Relaxed surfaces of LiNbW3S8 (P63/mmc)

Miller indices refer to the conventional cell with roughly a = 6.5 Å, c = 13.3 Å. A slab's termination, or an adsorbate's site, needn't be the most stable one. Unless it was free, the lattice is the bulk crystal's, which may come from another functional.

A (0001) slab (4 Li, 4 Nb, 32 S and 12 W atoms), relaxed in r2SCAN:
52
Lattice="6.4513 0 0 0 11.174 0 0 0 28.054" pbc="T T F"
Li 0 11.169 7.747
S 1.655 0.958 9.147
S 4.797 0.958 9.147
S 3.226 3.701 9.147
S 1.587 6.53 9.145
S 4.864 6.53 9.145
S 0 9.257 9.145
S 0 3.735 9.166
S 3.226 9.302 9.158
W 1.605 2.807 10.711
W 4.846 2.807 10.711
W 0 5.586 10.711
Nb 3.226 5.588 10.705
W 1.628 8.38 10.708
W 4.824 8.38 10.708
W 3.226 11.149 10.709
Nb 0 11.173 10.716
S 1.649 0.95 12.271
S 4.802 0.95 12.271
S 0 3.73 12.254
S 3.226 3.688 12.278
S 1.58 6.54 12.277
S 4.872 6.54 12.277
S 0 9.269 12.27
S 3.226 9.307 12.256
Li 3.226 5.594 14.023
Li 0 11.167 14.031
S 0 1.899 15.776
S 3.226 1.857 15.8
S 1.577 4.637 15.783
S 4.875 4.637 15.783
S 0 7.454 15.798
S 3.226 7.492 15.784
S 1.646 10.221 15.777
S 4.805 10.221 15.777
W 3.226 0.001 17.343
W 1.621 2.78 17.343
W 4.831 2.78 17.343
W 0 5.612 17.345
Nb 3.226 5.588 17.338
W 1.598 8.381 17.346
W 4.853 8.381 17.346
Nb 0 11.173 17.349
S 0 1.886 18.907
S 3.226 1.852 18.888
S 1.571 4.629 18.907
S 4.88 4.629 18.907
S 0 7.459 18.896
S 3.226 7.504 18.909
S 1.638 10.231 18.909
S 4.813 10.231 18.909
Li 3.226 5.592 20.307

A (10-11) slab (4 Li, 4 Nb, 32 S and 12 W atoms), relaxed in r2SCAN with the first 21 atoms held:
52
Lattice="6.4513 0 0 3.2256 14.4018 0 0 0 25.0789" pbc="T T F"
S 3.226 1.594 11.232
S 6.451 1.596 11.19
Nb 3.226 7.008 11.447
W 6.451 7.015 11.432
W 4.824 14.213 11.44
W 8.078 14.213 11.44
S 1.579 5.199 11.718
S 4.873 5.199 11.718
S 4.873 12.054 12.539
S 8.03 12.054 12.539
Li 3.226 10.067 12.735
S 4.873 8.08 12.93
S 8.03 8.08 12.93
S 1.647 0.533 13.752
S 4.804 0.533 13.752
W 1.627 5.922 14.03
W 4.824 5.922 14.03
Nb 3.226 13.126 14.022
W 6.451 13.119 14.037
S 6.451 4.139 14.238
S 3.226 4.137 14.28
S 4.865 9.048 7.072
S 8.041 9.411 7.197
S 1.526 1.688 7.492
S 8.128 14.134 7.452
Li 8.047 11.734 8.109
S 4.856 2.663 8.592
Nb 3.274 0.869 8.888
W 6.404 0.879 8.934
S 3.209 6.492 8.952
W 5.008 8.161 8.995
W 7.894 8.207 8.993
S 6.47 6.3 9.055
Li 3.454 4.132 10.03
S 3.238 13.141 9.979
S 6.446 13.113 9.998
S 3.228 9.262 10.272
S 6.443 9.303 10.477
S 6.447 10.924 15.013
S 3.222 10.954 15.349
Li 6.139 1.757 15.467
S 3.245 7.015 15.517
S 6.437 7.054 15.499
S 6.446 13.995 16.278
W 3.183 4.902 16.448
Nb 6.539 4.923 16.476
W 5.055 12.109 16.499
W 7.838 12.108 16.499
S 3.219 13.741 16.503
S 4.808 3.408 17.234
S 1.73 5.119 18.199
S 6.445 11.379 18.244

A (0001) slab (2 Li, 2 Nb, 16 S and 6 W atoms), relaxed in r2SCAN with the first 13 atoms held:
26
Lattice="6.4513 0 0 -3.2256 5.587 0 0 0 26.2982" pbc="T T F"
Nb 0 0 10.708
W -1.599 2.802 10.708
W 1.599 2.802 10.708
W 0 5.571 10.708
S 1.647 0.951 12.271
S 4.804 0.951 12.271
S 0 3.725 12.257
S 3.226 3.685 12.271
Li 0 0 14.027
S 0 1.902 15.783
S 3.226 1.862 15.797
S -1.579 4.636 15.783
S 1.579 4.636 15.783
Li 0 0 7.788
S 1.653 0.955 9.139
S 4.798 0.955 9.139
S 3.226 3.678 9.139
S 0 3.725 9.154
Nb 0 0 17.349
W 3.226 0.006 17.338
W 1.618 2.791 17.338
W 4.834 2.791 17.338
S 0 1.896 18.898
S 3.226 1.862 18.879
S -1.584 4.639 18.898
S 1.584 4.639 18.898

A (10-11) slab (8 Li, 8 Nb, 64 S and 24 W atoms), relaxed in r2SCAN:
104
Lattice="12.9026 0 0 3.2256 14.4018 0 0 0 25.0789" pbc="T T F"
S 7.986 11.249 6.983
S 11.181 11.245 6.982
S 1.846 3.084 7.096
S 8.312 3.131 7.103
S 4.725 11.54 7.101
S 14.444 11.561 7.112
S 4.907 4.717 8.118
S 11.375 4.734 8.126
Li 3.154 13.067 8.318
Nb 6.69 3.227 8.843
Nb 13.13 3.22 8.831
S 6.328 8.689 8.82
S 12.831 8.693 8.824
W 3.261 3.24 8.887
W 9.725 3.253 8.894
S 3.126 8.522 8.939
S 9.58 8.456 8.946
W 8.145 10.335 8.888
W 11.016 10.336 8.888
W 4.578 10.397 8.919
W 14.583 10.402 8.923
S 12.992 1.02 9.68
S 3.368 1.086 9.694
S 6.549 1.053 9.697
S 9.806 1.092 9.693
Li 6.151 6.357 9.783
Li 12.622 6.36 9.786
S 6.38 11.441 10.175
S 12.784 11.444 10.179
S 3.135 11.495 10.436
S 9.582 11.458 10.388
S 3.288 3.922 11.094
S 9.762 3.929 11.101
S 13.057 3.932 11.089
S 6.605 3.958 11.092
W 1.724 2.066 11.22
W 4.945 2.123 11.224
W 8.183 2.09 11.228
W 11.4 2.107 11.225
W 3.123 9.186 11.34
Nb 6.353 9.18 11.325
W 9.573 9.157 11.348
Nb 12.794 9.183 11.329
S 7.977 7.348 11.502
S 11.162 7.342 11.515
S 4.699 7.36 11.512
S 14.437 7.37 11.508
S 4.925 14.271 12.216
S 8.193 14.309 12.205
S 11.366 14.291 12.215
S 14.628 14.296 12.209
Li 6.511 12.246 12.531
Li 12.843 12.223 12.548
S 4.726 10.173 12.87
S 7.988 10.178 12.864
S 11.161 10.16 12.874
S 14.429 10.198 12.863
S 1.691 2.697 13.571
S 4.967 2.725 13.564
S 8.152 2.719 13.577
S 11.43 2.707 13.567
Nb 3.334 0.884 13.75
W 6.555 0.91 13.73
W 13.006 0.881 13.739
Nb 9.775 0.887 13.754
W 11.183 7.944 13.855
W 4.728 7.96 13.854
W 7.945 7.977 13.851
W 14.405 8.002 13.859
S 3.071 6.135 13.99
S 6.366 6.138 13.978
S 9.523 6.109 13.987
S 12.841 6.145 13.985
S 3.317 12.974 14.643
S 9.772 13.011 14.69
S 6.57 13.025 14.9
S 12.974 13.028 14.904
Li 3.506 3.707 15.293
Li 9.977 3.71 15.296
S 3.137 9.047 15.399
S 6.322 8.975 15.386
S 9.579 9.014 15.382
S 12.761 8.981 15.385
S 13.003 1.545 16.14
S 6.548 1.611 16.133
Nb 2.998 6.848 16.248
W 6.403 6.814 16.185
Nb 9.438 6.84 16.236
W 12.868 6.827 16.192
W 4.771 14.066 16.156
W 8.338 14.132 16.191
W 11.209 14.133 16.191
W 14.776 14.072 16.159
S 3.297 1.374 16.255
S 9.801 1.378 16.259
Li 3.298 11.402 16.761
S 4.753 5.333 16.953
S 11.222 5.35 16.96
S 7.816 6.936 17.976
S 14.282 6.983 17.983
S 4.91 12.908 17.967
S 14.628 12.928 17.978
S 8.173 13.224 18.097
S 11.368 13.22 18.096

A (10-13) slab (6 Li, 6 Nb, 48 S and 18 W atoms), relaxed in r2SCAN with the first 29 atoms held:
78
Lattice="6.4513 0 0 3.2256 21.3806 0 0 0 24.9534" pbc="T T F"
S 1.647 3.776 10.626
S 4.804 3.776 10.626
Li 6.451 17.001 10.859
S 1.579 8.845 11.091
S 4.873 8.845 11.091
S 4.804 18.836 11.645
S 8.098 18.836 11.645
Nb 3.226 10.561 11.726
W 6.451 10.573 11.716
W 4.853 21.257 11.721
W 8.05 21.257 11.721
S 3.226 13.022 11.77
S 6.451 12.982 11.783
S 6.451 1.539 12.397
S 3.226 1.561 12.361
Li 6.451 4.121 12.593
S 3.226 6.68 12.825
S 6.451 6.702 12.789
S 3.226 16.64 13.403
S 6.451 16.6 13.416
W 1.627 8.364 13.465
W 4.824 8.364 13.465
S 4.873 10.785 13.541
S 8.03 10.785 13.541
W 3.226 19.048 13.47
Nb 6.451 19.061 13.46
S 4.804 20.777 14.095
S 8.098 20.777 14.095
Li 3.226 12.621 14.327
S 3.226 16.533 7.073
S 6.451 5.002 7.287
Li 6.451 0.164 7.626
S 4.848 13.323 7.592
S 8.055 13.323 7.592
S 6.451 17.135 7.606
S 3.226 6.012 7.759
S 1.683 1.862 8.072
S 4.769 1.862 8.072
W 1.903 4.165 8.404
W 4.548 4.165 8.404
W 3.226 14.874 8.381
Nb 6.451 15.061 8.369
Li 3.226 8.167 9.254
S 3.226 11.075 9.305
S 6.451 11.061 9.348
Nb 6.451 2.049 9.95
S 3.226 20.97 9.943
S 6.451 20.981 9.929
W 3.226 1.998 10
W 4.857 12.737 10.008
W 8.046 12.737 10.008
S 4.808 15.208 10.162
S 8.095 15.208 10.162
S 1.648 4.395 14.467
S 4.803 4.395 14.467
S 4.861 14.419 15.082
S 8.041 14.419 15.082
Nb 6.451 6.14 15.201
W 3.226 6.157 15.154
W 4.818 16.901 15.182
W 8.085 16.901 15.182
S 3.226 8.578 15.261
S 6.451 8.598 15.256
S 3.226 18.577 15.835
S 6.451 18.562 15.879
Li 6.451 21.22 15.905
W 1.777 4.053 16.714
W 4.675 4.053 16.714
W 6.451 14.791 16.843
Nb 3.226 14.637 16.894
S 3.226 2.237 17.035
S 1.686 6.339 17.058
S 4.765 6.339 17.058
S 4.838 16.367 17.615
S 8.065 16.367 17.615
S 3.226 12.702 17.923
S 6.451 3.431 18.09
S 6.451 13.154 18.167

A (10-13) slab (6 Li, 6 Nb, 48 S and 18 W atoms), relaxed in r2SCAN with the first 29 atoms held:
78
Lattice="6.4513 0 0 3.2256 21.3806 0 0 0 24.9534" pbc="T T F"
S 1.647 3.776 10.626
S 4.804 3.776 10.626
Li 6.451 17.001 10.859
S 1.579 8.845 11.091
S 4.873 8.845 11.091
S 4.804 18.836 11.645
S 8.098 18.836 11.645
Nb 3.226 10.561 11.726
W 6.451 10.573 11.716
W 4.853 21.257 11.721
W 8.05 21.257 11.721
S 3.226 13.022 11.77
S 6.451 12.982 11.783
S 6.451 1.539 12.397
S 3.226 1.561 12.361
Li 6.451 4.121 12.593
S 3.226 6.68 12.825
S 6.451 6.702 12.789
S 3.226 16.64 13.403
S 6.451 16.6 13.416
W 1.627 8.364 13.465
W 4.824 8.364 13.465
S 4.873 10.785 13.541
S 8.03 10.785 13.541
W 3.226 19.048 13.47
Nb 6.451 19.061 13.46
S 4.804 20.777 14.095
S 8.098 20.777 14.095
Li 3.226 12.621 14.327
S 3.226 16.534 7.07
S 6.451 4.971 7.254
Li 6.451 0.142 7.629
S 4.852 13.334 7.595
S 8.051 13.334 7.595
S 6.451 17.191 7.716
S 3.226 6.007 7.804
S 1.682 1.853 8.071
S 4.769 1.853 8.071
W 1.893 4.156 8.403
W 4.558 4.156 8.403
W 3.226 14.88 8.384
Nb 6.451 15.082 8.388
Li 3.226 8.263 9.257
S 3.226 11.077 9.303
S 6.451 11.063 9.348
Nb 6.451 2.048 9.95
S 3.226 20.968 9.945
S 6.451 20.981 9.93
W 3.226 1.999 9.999
W 4.857 12.738 10.008
W 8.045 12.738 10.008
S 4.804 15.206 10.175
S 8.098 15.206 10.175
S 1.623 4.389 14.454
S 4.828 4.389 14.454
S 4.866 14.422 15.067
S 8.036 14.422 15.067
W 3.226 6.124 15.157
Nb 6.451 6.163 15.188
W 4.819 16.902 15.18
W 8.084 16.902 15.18
S 3.226 8.551 15.263
S 6.451 8.616 15.255
S 3.226 18.576 15.836
S 6.451 18.564 15.879
Li 6.451 21.292 15.873
W 1.52 4.034 16.726
W 4.931 4.034 16.726
S 3.226 2.408 16.837
W 6.451 14.787 16.841
Nb 3.226 14.616 16.871
S 1.673 6.309 17.038
S 4.778 6.309 17.038
S 4.834 16.358 17.61
S 8.069 16.358 17.61
S 3.226 12.629 17.795
S 6.451 13.157 18.171
S 6.451 3.374 18.328

A (11-22) slab (8 Li, 8 Nb, 64 S and 24 W atoms), relaxed in r2SCAN:
104
Lattice="11.174 0 0 0 14.7586 0 0 0 26.3846" pbc="T T F"
S 3.256 3.572 6.765
S 8.935 3.913 7.01
S 1.88 10.462 7.344
S 7.412 10.781 7.409
W 5.177 3.033 7.822
Nb 11.008 3.067 7.791
S 0.99 1.044 8.045
S 6.588 1.175 7.96
S 10.074 8.293 8.144
S 4.71 8.392 8.212
Li 8.967 6.141 8.337
W 3.049 2.419 8.912
W 8.574 2.505 8.923
W 3.014 9.686 8.964
W 8.41 9.731 9.011
Li 6.661 12.343 9.271
S 3.739 0.266 9.53
S 9.321 0.348 9.491
S 6.528 3.972 9.493
S 1.015 3.898 9.608
S 1.875 7.642 9.617
S 10.159 11.148 9.551
S 7.406 7.643 9.696
S 4.617 11.17 9.731
W 0.002 1.697 10.29
Nb 5.625 1.675 10.304
Nb 11.109 8.981 10.329
W 5.562 8.996 10.429
S 0.958 14.331 10.926
S 3.722 3.096 11.044
S 9.335 3.108 11.032
S 1.863 10.376 11.016
S 6.559 14.289 10.991
S 4.608 6.883 11.08
S 10.217 6.859 11.121
S 7.415 10.381 11.103
Li 11.124 11.986 11.642
W 2.814 0.925 11.712
W 8.409 0.948 11.678
Li 5.631 4.608 11.79
W 2.773 8.257 11.826
W 8.377 8.265 11.832
S 0.967 2.334 12.4
S 3.732 13.569 12.426
S 9.276 13.563 12.396
S 6.559 2.294 12.471
S 7.481 6.138 12.54
S 1.848 6.155 12.532
S 10.234 9.64 12.537
S 4.602 9.666 12.533
Nb 0.018 0.183 13.126
W 5.587 0.177 13.139
W 0 7.532 13.245
Nb 5.569 7.526 13.258
S 9.28 1.57 13.845
S 6.527 12.827 13.848
S 3.739 1.553 13.853
S 10.202 5.415 13.913
S 0.985 12.801 13.852
S 4.62 5.374 13.985
S 1.855 8.899 13.958
S 7.485 8.905 13.989
Li 11.13 3.101 14.594
W 2.814 14.21 14.559
W 8.384 14.203 14.553
W 2.773 6.784 14.673
W 8.351 6.761 14.707
Li 5.637 10.481 14.742
S 0.979 0.826 15.305
S 6.544 0.85 15.264
S 1.865 4.613 15.341
S 9.346 12.086 15.281
S 7.426 4.6 15.352
S 10.202 8.178 15.394
S 3.724 12.091 15.368
S 4.629 8.136 15.459
W 0.025 13.471 15.956
W 5.585 6.011 16.094
Nb 11.136 6.034 16.081
Nb 5.652 13.486 16.055
S 9.355 0.066 16.688
S 0.97 11.297 16.653
S 3.712 0.067 16.767
S 4.572 3.811 16.776
S 6.602 11.319 16.833
S 10.233 3.737 16.891
S 1.848 7.443 16.855
S 7.44 7.361 16.894
Li 10.1 10.124 17.114
W 8.351 12.736 17.373
W 2.573 12.781 17.421
W 8.187 5.204 17.461
W 2.538 5.29 17.473
Li 7.794 1.568 18.048
S 0.877 14.076 18.173
S 6.687 14.175 18.24
S 4.597 6.665 18.34
S 10.173 6.534 18.425
Nb 5.753 4.642 18.594
W 0.41 4.676 18.563
S 9.349 11.686 18.975
S 3.707 12.005 19.04
S 7.826 3.795 19.374
S 2.331 4.136 19.62

A (10-12) slab (6 Li, 6 Nb, 48 S and 18 W atoms), relaxed in r2SCAN:
78
Lattice="6.4513 0 0 0 17.351 0 0 0 27.6026" pbc="T T F"
S 1.644 4.39 7.225
S 4.808 4.39 7.225
Nb 0 2.745 7.827
S 0 0.38 7.865
S 3.226 0.496 7.874
W 3.226 2.823 7.927
S 1.633 11.183 8.368
S 4.818 11.183 8.368
Li 0 5.509 9.229
S 0 8.02 9.189
S 3.226 7.771 9.26
W 1.603 0.906 9.656
W 4.848 0.906 9.656
W 1.783 9.579 9.795
W 4.668 9.579 9.795
Li 3.226 12.414 9.918
S 1.581 15.846 9.911
S 4.87 15.846 9.911
S 0 2.72 10.146
S 3.226 2.684 10.169
S 0 10.216 11.321
S 1.632 5.911 11.399
S 4.819 5.911 11.399
S 3.226 10.181 11.56
Nb 0 7.715 11.737
W 0 16.333 11.691
Nb 3.226 16.341 11.671
W 3.226 7.704 11.751
S 0 13.95 12.027
S 3.226 13.911 12.037
S 1.571 0.77 12.063
S 4.88 0.77 12.063
S 0 4.076 13.502
S 3.226 4.095 13.468
S 1.631 8.222 13.497
S 4.82 8.222 13.497
Li 3.226 1.479 13.801
W 1.597 5.841 13.839
W 4.854 5.841 13.839
Li 0 10.155 13.801
W 1.597 14.469 13.763
W 4.854 14.469 13.763
S 1.631 12.088 14.106
S 4.82 12.088 14.106
S 0 16.234 14.101
S 3.226 16.215 14.135
S 1.571 2.189 15.539
S 4.88 2.189 15.539
S 0 6.36 15.576
S 3.226 6.399 15.565
W 0 3.977 15.912
Nb 3.226 3.969 15.931
Nb 0 12.595 15.866
W 3.226 12.606 15.852
S 3.226 10.128 16.042
S 1.632 14.399 16.204
S 4.819 14.399 16.204
S 0 10.094 16.282
S 3.226 0.275 17.434
S 0 0.239 17.456
S 1.581 4.464 17.691
S 4.87 4.464 17.691
Li 3.226 7.896 17.684
W 1.783 10.731 17.808
W 4.668 10.731 17.808
W 1.603 2.053 17.947
W 4.848 2.053 17.947
S 3.226 12.539 18.343
S 0 12.29 18.414
Li 0 14.801 18.374
S 1.633 9.127 19.234
S 4.818 9.127 19.234
W 3.226 0.136 19.675
S 3.226 2.463 19.729
S 0 2.579 19.737
Nb 0 0.214 19.775
S 1.644 15.92 20.378
S 4.808 15.92 20.378

A (11-23) slab (8 Li, 8 Nb, 64 S and 24 W atoms), relaxed in r2SCAN with the first 40 atoms held:
104
Lattice="11.174 0 0 5.587 16.4269 0 0 0 24.8625" pbc="T T F"
S 10.223 5.812 10.418
Li 5.587 3.463 10.66
S 0.951 1.114 10.901
S 7.449 9.296 10.92
S 13.076 9.307 10.929
S 6.538 1.074 10.956
W 2.785 7.086 11.323
W 8.372 7.103 11.3
Nb 5.587 15.308 11.311
W 11.158 15.308 11.311
S 1.862 4.893 11.702
S 7.489 4.882 11.694
S 6.538 13.075 11.722
S 12.125 13.115 11.666
Li 11.174 10.726 11.963
S 3.725 0.132 12.223
S 9.272 0.144 12.232
S 4.636 8.378 12.204
S 10.223 8.337 12.259
Nb 5.587 6.144 12.614
W 11.19 6.144 12.614
W 13.976 14.35 12.626
W 8.389 14.366 12.603
S 4.636 3.911 13.025
S 10.223 3.952 12.969
S 9.272 12.145 12.997
S 14.899 12.157 13.006
Li 11.174 1.563 13.266
S 7.489 7.407 13.535
S 13.036 7.395 13.526
S 12.125 15.641 13.507
S 6.538 15.6 13.563
W 2.785 5.203 13.906
W 8.372 5.186 13.929
W 5.571 13.408 13.918
Nb 11.174 13.408 13.918
S 1.902 2.981 14.3
S 7.449 2.993 14.309
S 6.538 11.215 14.273
S 12.125 11.175 14.328
S 6.265 2.224 6.707
S 13.482 10.346 6.739
S 11.652 2.277 6.83
S 7.993 10.297 6.772
S 10.241 7.718 7.618
Nb 5.944 9.624 7.629
W 8.109 1.464 7.737
S 4.621 7.661 7.712
W 11.586 9.637 7.725
S 14.925 15.934 7.729
S 9.25 15.995 7.673
W 2.389 1.493 7.769
Li 11.137 5.421 8.196
W 11.406 0.731 8.737
Nb 5.808 0.762 8.68
W 8.209 8.921 8.73
W 13.729 8.926 8.71
S 6.562 14.948 9.005
S 7.445 6.738 9.066
S 13.062 6.71 9.063
S 12.114 14.943 9.06
S 4.646 10.301 9.524
S 10.241 10.362 9.496
S 3.673 2.11 9.588
S 9.339 2.065 9.605
Li 5.497 12.632 9.615
W 5.603 8.007 10.014
Nb 11.163 8.01 10.031
W 8.391 16.209 10.042
W 13.972 16.219 10.031
S 4.639 5.834 10.362
S 9.322 14.038 10.4
S 14.851 14.027 10.397
S 10.23 6.462 14.813
S 9.268 14.665 14.834
S 14.895 14.655 14.831
S 4.642 6.428 14.871
W 5.599 4.229 15.201
Nb 11.137 4.213 15.234
Li 5.874 8.684 15.24
W 8.369 12.457 15.197
W 14.025 12.462 15.199
S 3.708 10.141 15.388
S 9.268 10.162 15.411
S 4.677 1.955 15.544
S 10.166 1.944 15.607
Li 11.177 16.054 15.809
S 7.431 5.456 16.15
S 1.892 5.438 16.172
S 12.108 13.544 16.242
S 6.514 13.616 16.162
W 10.868 11.365 16.413
W 3.03 3.283 16.466
W 8.487 3.293 16.454
Nb 5.371 11.363 16.471
Li 11.065 6.777 17.114
S 9.275 12.682 17.417
S 14.849 12.712 17.434
S 4.686 4.475 17.453
S 10.155 4.55 17.52
S 6.507 9.789 17.542
S 11.819 10.012 17.78
S 7.43 2.124 17.895
S 1.855 2.253 17.902
